Relaxed structures: Fm-3m SrF2(110) on Cmc21 Sr2Nb2O7(010)

1 cell of SrF2(110) on 1 of Sr2Nb2O7(010), with [1-10] along [100]; the film is strained by −1.1% and −3.0% in the plane and +1.8% along its normal. The learned potential PET-MAD placed the film on the substrate, for up to three pairs of terminations. DFT then relaxed up to 6 Å on each side of the interface, with the rest of the substrate held and the rest of the film rigid, and the same atoms of each slab alone.

The interface (18 F, 8 Nb, 28 O and 17 Sr atoms), relaxed in r2SCAN+rVV10:
71
Lattice="3.9609 0 0 0 5.7132 0 0 0 57.6" pbc="T T F"
O 0.002 1.044 7.091
O 0.003 3.892 7.469
Sr 1.982 2.408 7.78
Nb 0.004 5.456 8.362
O 1.982 5.666 8.744
O 0.002 1.749 9.771
O 0.002 4.607 10.316
Nb 0.012 2.877 11.227
Sr 1.985 0.021 11.379
O 1.982 2.993 11.461
O 0 1.424 12.568
O 0 4.28 12.984
O 1.98 0.142 14.079
Sr 1.98 2.875 14.153
Nb 0 0.006 14.33
O 0 1.74 15.248
O 0 4.558 15.75
O 1.98 2.883 16.803
Nb 0 2.689 17.105
O 0 1.18 18.117
Sr 1.98 5.352 18.273
O 0 3.9 18.518
O 1.98 1.043 20.359
Sr 0 2.495 20.605
O 1.98 4.036 20.761
Nb 1.98 5.546 21.773
O 0 0.026 22.075
O 1.98 1.701 23.127
O 1.98 4.597 23.63
Nb 1.98 2.863 24.548
Sr 0 0.018 24.725
O 0 2.998 24.799
O 1.98 1.424 25.894
O 1.98 4.28 26.31
O 0 0.146 27.403
Sr 0.002 2.868 27.486
Nb 1.98 5.712 27.655
O 1.98 1.73 28.594
O 1.981 4.527 29.05
O 0.001 2.868 30.145
Nb 1.994 2.702 30.434
O 1.984 1.23 31.526
O 1.982 3.954 31.809
Sr 0.003 5.381 31.752
F 0.002 1.059 33.816
Sr 1.981 2.538 33.888
F 0.001 3.994 33.891
F 1.982 1.126 35.943
Sr 0.001 5.385 35.938
F 1.982 3.929 35.959
F 0.002 1.074 38.02
Sr 1.982 2.53 38.025
F 0.002 3.987 38.022
F 1.983 1.126 40.096
F 1.983 3.932 40.097
Sr 0.002 5.386 40.096
F 0.002 1.075 42.175
Sr 1.983 2.529 42.175
F 0.002 3.983 42.175
F 1.983 1.126 44.254
F 1.983 3.932 44.254
Sr 0.002 5.386 44.254
F 0.003 1.07 46.343
Sr 1.982 2.529 46.31
F 0.003 3.986 46.343
F 1.983 1.127 48.386
F 1.983 3.931 48.386
Sr 0.002 5.386 48.471
Sr 1.984 2.528 50.34
F 0.004 1.149 50.485
F 0.004 3.905 50.478

The strained slab of Fm-3m SrF2(110) alone (18 F and 9 Sr atoms), relaxed in r2SCAN+rVV10:
27
Lattice="3.9609 0 0 0 5.7132 0 0 0 30.24" pbc="T T F"
F 0.006 1.15 6.811
F 0.006 3.907 6.816
Sr 1.985 2.53 6.954
Sr 0.002 5.388 8.82
F 1.985 1.125 8.907
F 1.987 3.931 8.91
F 0.004 1.073 10.951
Sr 1.984 2.531 10.984
F 0.005 3.99 10.954
F 1.984 1.126 13.04
F 1.984 3.931 13.04
Sr 0.004 5.385 13.04
F 0.004 1.075 15.119
Sr 1.984 2.529 15.119
F 0.004 3.982 15.119
F 1.984 1.126 17.198
F 1.984 3.931 17.198
Sr 0.004 5.385 17.198
F 0.004 1.069 19.287
Sr 1.984 2.528 19.254
F 0.004 3.986 19.287
F 1.985 1.126 21.33
F 1.985 3.93 21.33
Sr 0.003 5.385 21.416
Sr 1.986 2.527 23.285
F 0.006 1.148 23.429
F 0.006 3.905 23.422
